Relaxed structures from a DFT study of these cases:
- bis(cyclopentadienyl)dimethylhafnium adsorbed on a full inhibitor layer of butanethiol (bound by BuSH → C4H9* + S* + ½ H2; 2.7 per nm²) on bare W(110)
- the reaction [S]* + HfCp2Me2 → Me* + [S]Hf(C5H5)2Me* (HfCp2Me2 = bis(cyclopentadienyl)dimethylhafnium) at a full inhibitor layer of butanethiol (bound by BuSH → C4H9* + S* + ½ H2; 2.7 per nm²) on bare W(110)
- bis(cyclopentadienyl)dimethylhafnium adsorbed on a full inhibitor layer of butanethiol (bound by BuSH → C4H9* + S* + ½ H2; 2.7 per nm²), less one molecule per cell, on bare W(110)

They can include metastable forms and reference structures, such as a clean host or a free molecule. Learned potentials proposed many of the starting structures, and made any amorphous part.

A slab (C24H43HfS3W84), relaxed in r2SCAN+rVV10 with the first 42 atoms held:
155
Lattice="12.9382 0 0 -5.9863 11.47 0 0 0 27.5" pbc="T T F"
W 3.862 0.273 6
W 11.586 0.819 6
W 6.373 1.365 6
W 1.159 1.912 6
W 8.883 2.458 6
W 3.669 3.004 6
W -1.545 3.55 6
W 6.179 4.096 6
W 0.965 4.643 6
W 8.69 5.189 6
W 3.476 5.735 6
W -1.738 6.281 6
W 5.986 6.827 6
W 0.772 7.374 6
W 8.497 7.92 6
W 3.283 8.466 6
W -1.931 9.012 6
W 5.793 9.558 6
W 0.579 10.104 6
W -4.635 10.651 6
W 3.09 11.197 6
W 0 0 8.235
W 7.724 0.546 8.235
W 2.51 1.092 8.235
W 10.235 1.639 8.235
W 5.021 2.185 8.235
W -0.193 2.731 8.235
W 7.531 3.277 8.235
W 2.317 3.823 8.235
W 10.042 4.37 8.235
W 4.828 4.916 8.235
W -0.386 5.462 8.235
W 7.338 6.008 8.235
W 2.124 6.554 8.235
W -3.09 7.101 8.235
W 4.635 7.647 8.235
W -0.579 8.193 8.235
W 7.145 8.739 8.235
W 1.931 9.285 8.235
W -3.283 9.832 8.235
W 4.441 10.378 8.235
W -0.772 10.924 8.235
W -1.542 3.544 10.426
W 5.973 6.837 10.432
W 3.88 0.26 10.465
W 11.588 0.825 10.472
W 6.374 1.368 10.463
W 1.166 1.905 10.476
W 8.881 2.455 10.485
W 3.671 2.989 10.479
W 6.177 4.099 10.483
W 0.973 4.635 10.471
W 8.683 5.199 10.479
W 3.473 5.736 10.487
W -1.747 6.281 10.498
W 0.774 7.367 10.494
W 8.485 7.924 10.48
W 3.275 8.464 10.474
W -1.948 8.995 10.491
W 5.798 9.563 10.466
W 0.576 10.113 10.458
W -4.626 10.659 10.492
W 3.093 11.201 10.473
W 2.583 1.097 12.646
W -0.218 2.749 12.633
W 7.531 3.268 12.643
W 2.337 3.847 12.643
W 10.066 4.307 12.621
W 4.808 4.904 12.608
W 7.113 8.708 12.624
W 1.908 9.225 12.646
W 4.461 10.424 12.621
W -0.748 10.928 12.595
W 7.777 0.514 12.654
W 10.258 1.633 12.71
W 5.05 2.193 12.694
W -0.421 5.453 12.657
W 7.28 6.05 12.653
W 2.124 6.543 12.733
W -3.132 7.09 12.709
W 4.621 7.681 12.654
W -0.582 8.244 12.665
W -3.312 9.835 12.74
W -5.952 11.465 12.677
C 9.488 0.346 14.396
S 1.422 2.331 14.391
S 8.466 4.811 14.372
S -1.411 6.843 14.42
C 2.937 7.857 14.39
C -5.072 9.971 14.381
H 8.398 0.168 14.642
H 10.538 2.316 14.619
H 1.641 6.061 14.715
H 4.028 7.969 14.682
H 2.507 8.875 14.655
H 7.183 9.13 14.706
H 3.991 10.845 14.708
H -5.677 10.88 14.689
H -2.838 9.795 14.76
H 4.456 2.164 14.947
H 6.229 2.686 14.994
H 4.898 3.935 15.124
C 10.023 1.49 15.245
C 5.201 2.9 15.316
C 2.29 6.817 15.295
C -3.843 9.913 15.294
H 6.935 0.575 15.748
H 9.184 2.05 15.672
H 3.065 6.183 15.728
H -4.028 7.826 15.722
H 11.88 0.601 15.815
H -3.728 10.878 15.799
H 0.642 8.051 15.866
C 11.055 1.133 16.302
H -0.899 3.058 16.294
C -3.923 8.756 16.289
H -1.527 11.326 16.308
H 2.73 3.91 16.38
C 1.374 7.407 16.363
H 0.142 5.635 16.565
C 6.524 0.541 16.746
H -1.792 8.622 16.664
H 8.092 8.876 16.869
C 5.193 0.164 17.04
H 10.602 0.434 17.015
C 11.577 2.374 17.011
H 1.982 8.058 17.003
H 7.992 3.544 17.17
C 0.672 6.349 17.202
C -2.728 8.673 17.224
C 3.192 3.85 17.355
H 4.508 5.647 17.43
H 10.768 2.913 17.511
Hf 5.363 2.607 17.559
H 6.983 4.923 17.594
H -0.609 2.121 17.761
C 7.188 3.875 17.837
H 1.383 5.791 17.814
H -2.79 7.78 17.848
C 4.113 4.765 17.912
H -0.064 6.806 17.866
H -2.678 9.542 17.883
C 7.16 0.901 17.952
H 8.175 1.25 18.061
H 2.353 1.953 18.147
C 3.001 2.805 18.286
C 5.005 0.288 18.433
H 7.593 3.853 18.857
H 4.094 0.081 18.974
C 6.213 0.763 18.998
C 4.477 4.299 19.197
C 3.792 3.087 19.431
H 5.181 4.772 19.864
H 6.388 0.971 20.043
H 3.86 2.481 20.322

A slab (C24H43HfS3W84), relaxed in r2SCAN+rVV10 with the first 42 atoms held:
155
Lattice="12.9382 0 0 -5.9863 11.47 0 0 0 27.5" pbc="T T F"
W 3.862 0.273 6
W 11.586 0.819 6
W 6.373 1.365 6
W 1.159 1.912 6
W 8.883 2.458 6
W 3.669 3.004 6
W -1.545 3.55 6
W 6.179 4.096 6
W 0.965 4.643 6
W 8.69 5.189 6
W 3.476 5.735 6
W -1.738 6.281 6
W 5.986 6.827 6
W 0.772 7.374 6
W 8.497 7.92 6
W 3.283 8.466 6
W -1.931 9.012 6
W 5.793 9.558 6
W 0.579 10.104 6
W -4.635 10.651 6
W 3.09 11.197 6
W 0 0 8.235
W 7.724 0.546 8.235
W 2.51 1.092 8.235
W 10.235 1.639 8.235
W 5.021 2.185 8.235
W -0.193 2.731 8.235
W 7.531 3.277 8.235
W 2.317 3.823 8.235
W 10.042 4.37 8.235
W 4.828 4.916 8.235
W -0.386 5.462 8.235
W 7.338 6.008 8.235
W 2.124 6.554 8.235
W -3.09 7.101 8.235
W 4.635 7.647 8.235
W -0.579 8.193 8.235
W 7.145 8.739 8.235
W 1.931 9.285 8.235
W -3.283 9.832 8.235
W 4.441 10.378 8.235
W -0.772 10.924 8.235
W 3.868 0.248 10.45
W -1.542 3.544 10.43
W 11.588 0.826 10.476
W 6.375 1.371 10.455
W 1.168 1.905 10.478
W 8.885 2.456 10.483
W 3.679 3.007 10.48
W 6.183 4.108 10.478
W 0.977 4.636 10.467
W 8.685 5.199 10.484
W 3.474 5.741 10.486
W -1.745 6.278 10.496
W 5.967 6.826 10.452
W 0.772 7.369 10.489
W 8.482 7.928 10.476
W 3.277 8.463 10.474
W -1.948 8.994 10.485
W 5.8 9.564 10.47
W 0.574 10.111 10.458
W -4.631 10.659 10.49
W 3.092 11.203 10.478
W 2.589 1.099 12.637
W 5.07 2.169 12.59
W -0.224 2.753 12.635
W 2.343 3.848 12.635
W 10.056 4.311 12.633
W 7.319 6.044 12.643
W 4.616 7.69 12.637
W 7.125 8.704 12.642
W 1.905 9.228 12.641
W 4.455 10.433 12.629
W -0.752 10.922 12.59
W 7.763 0.526 12.67
W 10.253 1.633 12.715
W 7.523 3.245 12.653
W 4.823 4.872 12.733
W -0.413 5.454 12.651
W 2.116 6.547 12.726
W -3.122 7.112 12.705
W -0.586 8.237 12.665
W -3.317 9.831 12.741
W -5.953 11.459 12.679
C 9.451 0.356 14.417
S 1.427 2.334 14.385
S 8.429 4.73 14.39
S -1.425 6.809 14.421
C 2.928 7.869 14.369
C -5.028 9.998 14.398
H 10.571 2.293 14.63
H 2.524 8.914 14.597
H 8.364 0.202 14.694
H 1.582 6.131 14.738
H 4.017 7.98 14.673
H -2.754 10.003 14.66
H 3.946 10.85 14.722
H -5.668 10.892 14.683
H 5.689 4.177 14.79
H 7.292 9.139 14.781
H 3.879 4.239 15.137
H 4.868 5.797 15.126
C -3.753 10.076 15.239
C 10.027 1.489 15.255
C 4.855 4.717 15.273
C 2.22 6.896 15.306
H 4.196 1.775 15.737
H 6.834 2.122 15.653
H 9.21 2.076 15.686
H 0.59 8.216 15.713
H -3.664 11.082 15.662
H 11.86 0.547 15.82
H 2.945 6.274 15.831
H -3.721 8.025 15.865
H 6.988 6.578 16.085
C 11.046 1.092 16.311
H -0.871 3 16.341
C 1.281 7.592 16.288
C -3.642 9.014 16.327
H -1.483 9.047 16.423
C 4.837 1.906 16.6
C 6.242 2.085 16.559
H 0.673 6.841 16.8
H 2.653 9.201 16.818
H 10.571 0.394 17.012
C 11.597 2.307 17.044
H -4.499 9.122 17.002
C 6.745 6.29 17.098
C -2.337 9.138 17.099
C 2.022 8.451 17.305
Hf 5.293 4.246 17.44
H 2.49 4.039 17.532
H 4.867 7.408 17.501
H 10.8 2.847 17.562
H 8.367 4.853 17.581
H -2.264 10.107 17.6
H -0.591 2.021 17.784
C 5.631 6.726 17.845
C 6.704 2.229 17.884
C 7.465 5.363 17.885
H -2.249 8.355 17.854
H 1.314 8.987 17.941
C 4.432 1.938 17.951
H 2.659 7.847 17.955
H 2.904 5.653 18.126
H 7.729 2.386 18.186
C 3.193 4.599 18.162
H 3.421 1.841 18.312
C 5.583 2.153 18.749
C 6.8 5.244 19.135
C 5.667 6.089 19.107
H 3.026 4.263 19.192
H 5.603 2.228 19.827
H 4.94 6.204 19.897
H 7.109 4.622 19.961

A slab (C12H27S3W84), relaxed in r2SCAN+rVV10 with the first 42 atoms held:
126
Lattice="12.9382 0 0 -5.9863 11.47 0 0 0 25" pbc="T T F"
W 3.862 0.273 6
W 11.586 0.819 6
W 6.373 1.365 6
W 1.159 1.912 6
W 8.883 2.458 6
W 3.669 3.004 6
W -1.545 3.55 6
W 6.179 4.096 6
W 0.965 4.643 6
W 8.69 5.189 6
W 3.476 5.735 6
W -1.738 6.281 6
W 5.986 6.827 6
W 0.772 7.374 6
W 8.497 7.92 6
W 3.283 8.466 6
W -1.931 9.012 6
W 5.793 9.558 6
W 0.579 10.104 6
W -4.635 10.651 6
W 3.09 11.197 6
W 0 0 8.235
W 7.724 0.546 8.235
W 2.51 1.092 8.235
W 10.235 1.639 8.235
W 5.021 2.185 8.235
W -0.193 2.731 8.235
W 7.531 3.277 8.235
W 2.317 3.823 8.235
W 10.042 4.37 8.235
W 4.828 4.916 8.235
W -0.386 5.462 8.235
W 7.338 6.008 8.235
W 2.124 6.554 8.235
W -3.09 7.101 8.235
W 4.635 7.647 8.235
W -0.579 8.193 8.235
W 7.145 8.739 8.235
W 1.931 9.285 8.235
W -3.283 9.832 8.235
W 4.441 10.378 8.235
W -0.772 10.924 8.235
W -1.544 3.545 10.421
W 5.973 6.84 10.432
W 3.875 0.246 10.451
W 11.588 0.824 10.477
W 6.376 1.373 10.464
W 1.166 1.902 10.475
W 8.876 2.457 10.487
W 3.672 2.994 10.476
W 6.18 4.106 10.482
W 0.975 4.634 10.47
W 8.683 5.202 10.483
W 3.472 5.735 10.483
W -1.747 6.28 10.501
W 0.773 7.367 10.494
W 8.487 7.925 10.483
W 3.276 8.466 10.474
W -1.947 8.99 10.489
W 5.8 9.568 10.473
W 0.578 10.112 10.462
W -4.631 10.658 10.492
W 3.094 11.203 10.481
W 2.6 1.088 12.628
W 5.062 2.19 12.619
W -0.233 2.766 12.618
W 10.059 4.3 12.612
W 4.811 4.879 12.619
W 4.628 7.672 12.643
W 7.123 8.716 12.632
W 1.914 9.219 12.648
W 4.46 10.434 12.631
W -0.748 10.926 12.591
W 0.044 0.006 12.698
W 7.763 0.528 12.671
W 10.245 1.636 12.715
W 7.511 3.28 12.684
W 2.347 3.822 12.659
W -0.418 5.451 12.657
W 7.274 6.054 12.65
W 2.133 6.531 12.727
W -3.131 7.09 12.73
W -0.577 8.242 12.664
W -3.313 9.822 12.744
C 9.448 0.359 14.412
S 1.354 2.222 14.364
S 8.499 4.87 14.37
S -1.384 6.84 14.426
C 2.969 7.828 14.375
C -5.03 9.979 14.398
H 10.567 2.295 14.623
H 2.533 8.846 14.641
H 8.361 0.206 14.692
H 1.667 6.037 14.699
H 4.059 7.949 14.665
H -2.756 9.971 14.664
H -5.672 10.868 14.691
H 3.944 10.852 14.715
H 7.29 9.117 14.772
C -3.756 10.051 15.24
C 10.023 1.492 15.251
C 2.328 6.781 15.279
H 9.204 2.077 15.679
H 3.103 6.138 15.702
H -3.663 11.055 15.663
H 11.854 0.545 15.814
H -3.752 7.998 15.864
H 0.713 8.048 15.882
C 11.044 1.096 16.305
H -0.87 3.001 16.33
C -3.657 8.985 16.326
C 1.433 7.378 16.361
H -1.497 8.99 16.429
H 0.85 6.58 16.83
H 10.568 0.403 17.008
C 11.6 2.309 17.035
H 2.812 8.948 16.962
H -4.513 9.108 17
C -2.353 9.09 17.102
C 2.241 8.13 17.41
H 10.805 2.849 17.555
H -2.273 10.056 17.607
H -0.586 2.021 17.77
H 2.949 7.47 17.916
H -2.278 8.305 17.855
H 1.585 8.564 18.166

A slab (C24H43HfS3W84), relaxed in r2SCAN+rVV10 with the first 42 atoms held:
155
Lattice="12.9382 0 0 -5.9863 11.47 0 0 0 27.5" pbc="T T F"
W 3.862 0.273 6
W 11.586 0.819 6
W 6.373 1.365 6
W 1.159 1.912 6
W 8.883 2.458 6
W 3.669 3.004 6
W -1.545 3.55 6
W 6.179 4.096 6
W 0.965 4.643 6
W 8.69 5.189 6
W 3.476 5.735 6
W -1.738 6.281 6
W 5.986 6.827 6
W 0.772 7.374 6
W 8.497 7.92 6
W 3.283 8.466 6
W -1.931 9.012 6
W 5.793 9.558 6
W 0.579 10.104 6
W -4.635 10.651 6
W 3.09 11.197 6
W 0 0 8.235
W 7.724 0.546 8.235
W 2.51 1.092 8.235
W 10.235 1.639 8.235
W 5.021 2.185 8.235
W -0.193 2.731 8.235
W 7.531 3.277 8.235
W 2.317 3.823 8.235
W 10.042 4.37 8.235
W 4.828 4.916 8.235
W -0.386 5.462 8.235
W 7.338 6.008 8.235
W 2.124 6.554 8.235
W -3.09 7.101 8.235
W 4.635 7.647 8.235
W -0.579 8.193 8.235
W 7.145 8.739 8.235
W 1.931 9.285 8.235
W -3.283 9.832 8.235
W 4.441 10.378 8.235
W -0.772 10.924 8.235
W -1.546 3.546 10.424
W 5.977 6.839 10.433
W 3.881 0.261 10.459
W 11.586 0.823 10.471
W 6.375 1.37 10.469
W 1.165 1.905 10.471
W 8.878 2.455 10.487
W 3.673 2.993 10.477
W 6.175 4.096 10.489
W 0.972 4.635 10.468
W 8.683 5.199 10.487
W 3.473 5.735 10.485
W -1.747 6.281 10.498
W 0.775 7.367 10.493
W 8.485 7.924 10.481
W 3.277 8.465 10.475
W -1.946 8.993 10.485
W 5.8 9.563 10.468
W 0.577 10.114 10.461
W -4.631 10.657 10.483
W 3.093 11.201 10.476
W 2.573 1.096 12.612
W -0.229 2.759 12.62
W 2.331 3.849 12.645
W 10.06 4.308 12.629
W 4.799 4.904 12.6
W 7.124 8.708 12.632
W 4.464 10.422 12.626
W -0.741 10.926 12.583
W 7.776 0.514 12.666
W 10.259 1.629 12.707
W 5.047 2.198 12.724
W 7.52 3.259 12.659
W -0.421 5.457 12.658
W 7.288 6.048 12.662
W 2.127 6.542 12.728
W -3.124 7.101 12.712
W 4.626 7.679 12.652
W -0.578 8.24 12.665
W 1.91 9.224 12.651
W -3.31 9.834 12.73
W -5.951 11.463 12.678
C 9.496 0.348 14.401
S 1.393 2.295 14.364
S 8.444 4.769 14.389
S -1.41 6.841 14.43
C 2.954 7.841 14.385
C -5.035 9.988 14.389
H 10.673 2.251 14.597
H 2.536 8.868 14.642
H 8.408 0.198 14.677
H 4.046 7.951 14.679
H -2.759 9.92 14.655
H 3.987 10.836 14.701
H -5.667 10.882 14.685
H 1.635 6.08 14.766
H 7.284 9.129 14.768
H 4.717 1.453 15.143
H 5.84 2.894 15.055
H 4.031 3.134 15.143
C 10.088 1.476 15.23
C -3.756 10.054 15.224
C 2.302 6.826 15.321
C 4.878 2.506 15.424
H 9.286 2.091 15.635
H -3.64 11.068 15.613
H 3.075 6.193 15.765
H 11.886 0.495 15.851
H -3.778 8.024 15.923
H 0.68 8.103 15.866
H 7.189 1.12 16.022
C 11.077 1.072 16.313
H -0.801 2.96 16.342
C -3.683 9.028 16.349
C 1.419 7.48 16.38
H -1.523 8.991 16.487
H 0.128 5.77 16.71
H 2.226 3.856 16.808
H 2.429 1.211 16.891
H 6.408 5.129 16.856
H 10.563 0.402 17.012
C 11.64 2.283 17.043
H 8.111 3.426 17.046
H 2.051 8.156 16.97
H -4.546 9.184 17.006
C 7.121 1.433 17.054
H 4.698 5.504 17.095
C -2.387 9.156 17.136
C 0.727 6.477 17.289
H 10.843 2.84 17.541
C 5.549 4.955 17.515
C 7.604 2.645 17.592
C 2.619 3.288 17.639
H -2.297 10.156 17.572
C 2.734 1.88 17.68
Hf 5.096 2.765 17.657
H -0.565 1.991 17.797
H 1.451 5.906 17.873
H -2.341 8.427 17.947
H 0.058 6.981 17.989
H -0.018 11.239 17.982
C 6.452 0.729 18.084
H 5.784 5.426 18.477
C 3.136 3.805 18.846
C 3.33 1.523 18.908
C 7.246 2.689 18.961
H 3.208 4.847 19.114
H 3.554 0.52 19.24
C 6.546 1.502 19.268
C 3.586 2.717 19.63
H 7.46 3.497 19.644
H 6.142 1.235 20.233
H 4.031 2.785 20.612
